Relaxed structures: R-3m CaGa2As2(10-14) on Pm-3m SrTiO3(100)

2 cells of CaGa2As2(10-14) on 5 of SrTiO3(100), with [1-210] along [010]; the film is strained by +2.9% and −1.9% in the plane and −0.1% along its normal. The learned potential PET-MAD placed the film on the substrate, for up to three pairs of terminations. DFT then relaxed up to 6 Å on each side of the interface, with the rest of the substrate held and the rest of the film rigid, and the same atoms of each slab alone.

The interface (32 As, 16 Ca, 32 Ga, 75 O, 25 Sr and 25 Ti atoms), relaxed in r2SCAN+rVV10:
205
Lattice="3.902 0 0 0 19.5099 0 0 0 56" pbc="T T F"
O 1.948 1.948 7.319
O 1.948 5.85 7.319
O 1.948 9.752 7.319
O 1.948 13.654 7.319
O 1.948 17.556 7.319
Sr 0.004 0.002 7.528
Sr 0.004 3.904 7.528
Sr 0.004 7.806 7.528
Sr 0.004 11.708 7.528
Sr 0.004 15.61 7.528
Ti 1.952 1.952 9.22
Ti 1.952 5.854 9.22
Ti 1.952 9.756 9.22
Ti 1.952 13.658 9.22
Ti 1.952 17.56 9.22
O 3.901 1.949 9.265
O 1.95 3.9 9.264
O 3.901 5.851 9.265
O 1.95 7.802 9.264
O 3.901 9.753 9.265
O 1.95 11.704 9.264
O 3.901 13.655 9.265
O 1.95 15.606 9.264
O 3.901 17.557 9.265
O 1.95 19.508 9.264
O 1.95 1.949 11.231
O 1.95 5.851 11.231
O 1.95 9.753 11.231
O 1.95 13.655 11.231
O 1.95 17.557 11.231
Sr 0.002 0.001 11.273
Sr 0.002 3.903 11.273
Sr 0.002 7.805 11.273
Sr 0.002 11.707 11.273
Sr 0.002 15.609 11.273
O 1.951 0 13.166
O 0 1.951 13.166
Ti 1.951 1.951 13.166
O 1.951 3.902 13.166
O 0 5.853 13.166
Ti 1.951 5.853 13.166
O 1.951 7.804 13.166
O 0 9.755 13.166
Ti 1.951 9.755 13.166
O 1.951 11.706 13.166
O 0 13.657 13.166
Ti 1.951 13.657 13.166
O 1.951 15.608 13.166
O 0 17.559 13.166
Ti 1.951 17.559 13.166
Sr 0 0 15.117
O 1.951 1.951 15.117
Sr 0 3.902 15.117
O 1.951 5.853 15.117
Sr 0 7.804 15.117
O 1.951 9.755 15.117
Sr 0 11.706 15.117
O 1.951 13.657 15.117
Sr 0 15.608 15.117
O 1.951 17.559 15.117
O 1.951 0 17.068
O 0 1.951 17.068
Ti 1.951 1.951 17.068
O 1.951 3.902 17.068
O 0 5.853 17.068
Ti 1.951 5.853 17.068
O 1.951 7.804 17.068
O 0 9.755 17.068
Ti 1.951 9.755 17.068
O 1.951 11.706 17.068
O 0 13.657 17.068
Ti 1.951 13.657 17.068
O 1.951 15.608 17.068
O 0 17.559 17.068
Ti 1.951 17.559 17.068
Sr 0 0 19.019
O 1.951 1.951 19.019
Sr 0 3.902 19.019
O 1.951 5.853 19.019
Sr 0 7.804 19.019
O 1.951 9.755 19.019
Sr 0 11.706 19.019
O 1.951 13.657 19.019
Sr 0 15.608 19.019
O 1.951 17.559 19.019
O 1.952 0.011 20.922
Ti 1.95 9.754 20.943
O 1.951 11.695 20.937
Ti 1.95 13.65 20.91
Ti 1.949 17.578 20.912
O 0.001 1.965 21.01
Ti 1.949 1.952 20.969
O 1.952 3.907 21.045
O 0.001 5.848 21.047
Ti 1.95 5.855 20.954
O 1.952 7.789 20.98
O 0.001 9.743 20.983
O 0 13.649 20.972
O 1.952 15.607 20.97
O 0.001 17.559 20.953
Sr 3.901 15.621 22.814
Sr 3.899 0.018 22.895
Sr 0 7.891 22.913
O 1.953 9.736 22.924
Sr 3.901 11.692 22.864
O 1.948 13.573 22.892
O 1.953 17.66 22.874
O 1.955 1.849 22.99
Sr 3.9 3.871 22.993
O 1.952 5.9 23.062
O 1.958 15.562 24.431
O 1.956 11.775 24.691
Ti 1.944 13.717 24.721
Ti 1.94 17.425 24.708
Ti 1.95 9.966 24.844
O 0.006 1.745 24.93
Ti 1.943 2.008 24.923
O 1.953 3.837 24.878
Ti 1.951 5.915 24.906
O 0.003 9.718 24.867
O 0.006 17.494 24.858
O 1.954 7.817 25.016
O 1.957 19.308 25.048
O 0.004 13.773 25.051
O 0.002 5.774 25.178
Ca 0.001 19.268 26.359
Ca 0.001 8.192 26.63
Ga 0.002 4.91 27.237
Ga 0.002 14.304 27.157
As 1.954 15.83 27.384
As 1.953 10.432 27.582
As 1.953 1.407 27.677
As 1.953 6.271 27.763
Ga 0.002 11.942 28.005
Ga 0.002 2.718 28.218
Ga 1.954 16.089 29.897
Ga 1.953 6.374 30.225
Ca 1.954 0.29 30.425
Ca 1.953 10.079 30.461
As 0.003 17.543 30.467
As 0.002 7.823 30.555
As 0.002 12.376 30.579
As 0.002 2.711 30.68
Ga 1.953 13.885 31.048
Ga 1.953 4.142 31.175
Ga 0.004 8.09 33.001
Ga 0.004 17.845 33.001
As 1.954 9.576 33.496
As 1.954 19.331 33.496
Ca 0.002 2.115 33.557
As 1.951 4.41 33.617
Ca 0.002 11.87 33.557
As 1.951 14.164 33.617
Ga 0.001 5.896 34.112
Ga 0.001 15.651 34.112
Ga 1.955 0.05 36.011
Ga 1.955 9.805 36.011
As 0.003 1.536 36.506
As 0.003 11.291 36.506
Ca 1.953 3.83 36.566
As 0 6.125 36.627
Ca 1.953 13.585 36.566
As 0 15.88 36.627
Ga 1.952 7.611 37.121
Ga 1.952 17.366 37.121
Ga 0.004 1.765 39.02
Ga 0.004 11.52 39.02
As 1.954 3.252 39.515
As 1.954 13.007 39.515
Ca 0.002 5.546 39.576
As 1.951 7.84 39.637
Ca 0.002 15.3 39.576
As 1.951 17.595 39.637
Ga 0.001 9.326 40.131
Ga 0.001 19.081 40.131
Ga 1.955 3.48 42.03
Ga 1.955 13.235 42.03
As 0.003 4.967 42.525
As 0.003 14.722 42.525
Ca 1.953 7.261 42.585
As 0 9.555 42.646
Ca 1.953 17.016 42.585
As 0 19.31 42.646
Ga 1.952 1.286 43.14
Ga 1.952 11.041 43.14
Ga 0.004 5.215 45.023
Ga 0.004 14.97 45.023
As 1.954 6.693 45.531
As 1.954 16.448 45.531
As 1.951 1.545 45.645
Ca 0 8.978 45.618
As 1.951 11.3 45.645
Ca 0 18.733 45.618
Ga 0.001 3.033 46.131
Ga 0.001 12.788 46.131
Ga 1.951 7.182 48.074
Ga 1.951 16.937 48.074
Ca 1.948 0.981 48.551
As 3.901 8.561 48.61
Ca 1.948 10.736 48.551
As 3.901 18.316 48.61
As 3.897 3.292 48.706
Ga 1.946 4.787 48.695
As 3.897 13.047 48.706
Ga 1.946 14.541 48.695

The strained slab of R-3m CaGa2As2(10-14) alone (32 As, 16 Ca and 32 Ga atoms), relaxed in r2SCAN+rVV10:
80
Lattice="3.902 0 0 0 19.5099 0 0 0 34.56" pbc="T T F"
As 1.952 0.765 6.724
Ga 0.001 4.529 6.711
As 1.952 6.017 6.661
As 1.952 10.52 6.724
Ga 0.001 14.284 6.711
As 1.952 15.771 6.661
Ca 0.001 8.338 6.805
Ca 0.001 18.093 6.805
Ga 0.001 2.138 7.263
Ga 0.001 11.893 7.263
Ga 1.954 6.322 9.232
Ga 1.954 16.077 9.232
Ca 1.953 0.382 9.713
As 0.003 7.81 9.7
Ca 1.953 10.137 9.713
As 0.003 17.565 9.7
As 0.002 2.673 9.8
As 0.002 12.428 9.8
Ga 1.952 4.138 10.324
Ga 1.953 13.893 10.325
Ga 0.003 8.064 12.207
Ga 0.003 17.819 12.207
As 1.953 9.55 12.702
As 1.953 19.305 12.702
Ca 0.001 2.089 12.763
As 1.95 4.383 12.823
Ca 0.001 11.844 12.763
As 1.95 14.138 12.823
Ga 0 5.87 13.318
Ga 0 15.624 13.318
Ga 1.954 0.024 15.217
Ga 1.954 9.779 15.217
As 0.002 1.51 15.711
As 0.002 11.265 15.711
Ca 1.952 3.804 15.772
As 3.901 6.099 15.833
Ca 1.952 13.559 15.772
As 3.901 15.854 15.833
Ga 1.951 7.585 16.327
Ga 1.951 17.34 16.327
Ga 0.003 1.739 18.227
Ga 0.003 11.494 18.227
As 1.953 3.225 18.721
As 1.953 12.98 18.721
Ca 0.001 5.519 18.782
As 1.95 7.814 18.843
Ca 0.001 15.274 18.782
As 1.95 17.569 18.843
Ga 0 9.3 19.337
Ga 0 19.055 19.337
Ga 1.954 3.454 21.236
Ga 1.954 13.209 21.236
As 0.002 4.941 21.731
As 0.002 14.696 21.731
Ca 1.952 7.235 21.791
Ca 1.952 16.99 21.791
As 3.901 9.529 21.852
As 3.901 19.284 21.852
Ga 1.951 1.26 22.346
Ga 1.951 11.015 22.346
Ga 0.003 5.189 24.229
Ga 0.003 14.944 24.229
As 1.953 6.667 24.737
As 1.953 16.422 24.737
Ca 3.901 8.952 24.824
Ca 3.901 18.707 24.824
As 1.95 1.519 24.851
As 1.95 11.274 24.851
Ga 0 3.007 25.337
Ga 0 12.762 25.337
Ga 1.95 7.156 27.28
Ga 1.95 16.911 27.28
Ca 1.947 0.954 27.757
As 3.901 8.535 27.816
Ca 1.947 10.709 27.757
As 3.901 18.29 27.816
As 3.897 3.266 27.912
Ga 1.945 4.76 27.901
As 3.897 13.021 27.912
Ga 1.945 14.515 27.901

The interface (32 As, 16 Ca, 32 Ga, 75 O, 25 Sr and 25 Ti atoms), relaxed in r2SCAN+rVV10:
205
Lattice="3.902 0 0 0 19.5099 0 0 0 56" pbc="T T F"
O 1.989 0.035 7.321
O 0.046 1.98 7.327
O 1.989 3.937 7.321
O 0.046 5.881 7.327
O 1.989 7.839 7.321
O 0.046 9.783 7.327
O 1.989 11.741 7.321
O 0.046 13.685 7.327
O 1.989 15.643 7.321
O 0.046 17.587 7.327
Ti 1.89 1.905 7.415
Ti 1.89 5.806 7.415
Ti 1.89 9.708 7.415
Ti 1.89 13.61 7.415
Ti 1.89 17.512 7.415
Sr 3.867 3.886 9.155
Sr 3.867 7.787 9.155
Sr 3.867 11.69 9.155
Sr 3.867 15.591 9.155
Sr 3.867 19.494 9.155
O 1.97 1.957 9.255
O 1.97 5.859 9.255
O 1.97 9.761 9.255
O 1.97 13.663 9.255
O 1.97 17.565 9.255
O 1.979 0 11.206
Ti 1.908 1.948 11.223
O 0.022 1.952 11.206
O 1.979 3.902 11.206
Ti 1.908 5.85 11.223
O 0.022 5.854 11.206
O 1.979 7.804 11.206
O 0.022 9.756 11.206
Ti 1.908 9.752 11.223
O 1.979 11.707 11.206
O 0.022 13.658 11.206
Ti 1.908 13.654 11.223
O 1.979 15.608 11.206
O 0.022 17.56 11.206
Ti 1.908 17.556 11.223
Sr 0 0 13.145
O 1.951 1.951 13.145
Sr 0 3.902 13.145
O 1.951 5.853 13.145
Sr 0 7.804 13.145
O 1.951 9.755 13.145
Sr 0 11.706 13.145
O 1.951 13.657 13.145
Sr 0 15.608 13.145
O 1.951 17.559 13.145
O 1.951 0 15.096
O 0 1.951 15.096
Ti 1.951 1.951 15.096
O 1.951 3.902 15.096
O 0 5.853 15.096
Ti 1.951 5.853 15.096
O 1.951 7.804 15.096
O 0 9.755 15.096
Ti 1.951 9.755 15.096
O 1.951 11.706 15.096
O 0 13.657 15.096
Ti 1.951 13.657 15.096
O 1.951 15.608 15.096
O 0 17.559 15.096
Ti 1.951 17.559 15.096
Sr 0 0 17.047
O 1.951 1.951 17.047
Sr 0 3.902 17.047
O 1.951 5.853 17.047
Sr 0 7.804 17.047
O 1.951 9.755 17.047
Sr 0 11.706 17.047
O 1.951 13.657 17.047
Sr 0 15.608 17.047
O 1.951 17.559 17.047
O 1.951 0 18.998
O 0 1.951 18.998
Ti 1.951 1.951 18.998
O 1.951 3.902 18.998
O 0 5.853 18.998
Ti 1.951 5.853 18.998
O 1.951 7.804 18.998
O 0 9.755 18.998
Ti 1.951 9.755 18.998
O 1.951 11.706 18.998
O 0 13.657 18.998
Ti 1.951 13.657 18.998
O 1.951 15.608 18.998
O 0 17.559 18.998
Ti 1.951 17.559 18.998
Sr 3.901 0.053 20.917
O 1.952 1.914 20.934
Sr 3.901 3.924 20.863
O 1.952 5.862 20.87
Sr 3.901 7.78 20.875
O 1.952 9.774 20.949
Sr 3.901 11.711 20.931
O 1.951 13.697 21.001
Sr 0 15.549 20.965
O 1.951 17.517 21.03
O 1.952 3.91 22.753
O 0.001 5.863 22.768
Ti 1.949 5.868 22.845
O 1.952 7.798 22.776
O 1.952 0.028 22.912
O 0.001 1.976 22.88
Ti 1.949 2.023 22.916
O 0.001 9.714 22.909
Ti 1.949 9.672 22.886
O 1.952 11.663 22.909
Ti 1.95 17.588 22.931
O 0.001 13.668 22.989
O 0.001 17.564 23
Ti 1.951 13.617 23.056
O 1.951 15.624 23.155
Sr 3.901 0.104 24.6
Sr 3.901 4.029 24.561
Sr 0 11.57 24.611
O 1.952 5.865 24.673
Sr 3.901 7.614 24.75
Sr 0 15.661 24.808
O 1.952 2.184 24.884
O 1.952 9.539 24.91
O 1.952 13.373 24.975
O 1.952 17.82 25.071
Ga 1.952 9.129 26.898
Ga 1.952 18.284 26.991
Ca 1.952 2.534 27.244
Ca 1.952 12.864 27.333
As 0.001 5.07 27.516
As 0.001 0.298 27.553
As 0.001 10.488 27.556
Ga 1.952 6.593 27.847
As 0.001 14.866 27.759
Ga 1.952 16.261 28.271
Ga 0.002 0.77 30.03
Ga 0.002 10.598 30.058
As 1.953 2.271 30.421
Ca 0.002 4.607 30.416
As 1.953 6.942 30.452
As 1.953 12.073 30.472
Ca 0.002 14.317 30.582
As 1.952 16.647 30.693
Ga 0.001 8.37 31.052
Ga 0.001 18.122 31.126
Ga 1.954 2.555 32.976
Ga 1.954 12.31 32.976
As 0.002 4.041 33.471
Ca 1.952 6.335 33.531
As 0.002 13.796 33.471
Ca 1.952 16.09 33.531
As 3.901 8.629 33.592
As 3.901 18.384 33.592
Ga 1.951 0.361 34.086
Ga 1.951 10.116 34.086
Ga 0.003 4.27 35.986
Ga 0.003 14.025 35.986
As 1.953 5.756 36.48
Ca 0.001 8.05 36.541
As 1.953 15.511 36.48
Ca 0.001 17.805 36.541
As 1.95 0.59 36.602
As 1.95 10.345 36.602
Ga 0 2.076 37.096
Ga 0 11.831 37.096
Ga 1.954 5.985 38.995
Ga 1.954 15.74 38.995
As 0.002 7.471 39.49
As 0.002 17.226 39.49
Ca 1.952 0.011 39.55
As 3.901 2.305 39.611
Ca 1.952 9.765 39.55
As 3.901 12.06 39.611
Ga 1.951 3.791 40.105
Ga 1.951 13.546 40.105
Ga 0.003 7.7 42.005
Ga 0.003 17.455 42.005
As 1.953 9.187 42.499
As 1.953 18.942 42.499
Ca 0.001 1.726 42.56
As 1.95 4.02 42.621
Ca 0.001 11.481 42.56
As 1.95 13.775 42.621
Ga 0 5.506 43.115
Ga 0 15.261 43.115
Ga 1.954 9.435 44.998
Ga 1.954 19.19 44.998
As 0.002 1.157 45.506
As 0.002 10.912 45.506
Ca 1.95 3.443 45.593
As 3.901 5.765 45.62
Ca 1.95 13.198 45.593
As 3.901 15.52 45.62
Ga 1.951 7.253 46.106
Ga 1.951 17.008 46.106
Ga 3.901 1.647 48.049
Ga 3.901 11.402 48.049
Ca 3.898 5.2 48.525
Ca 3.898 14.955 48.525
As 1.95 3.026 48.585
As 1.95 12.781 48.585
As 1.946 7.512 48.68
Ga 3.896 9.006 48.67
As 1.946 17.267 48.68
Ga 3.896 18.761 48.67
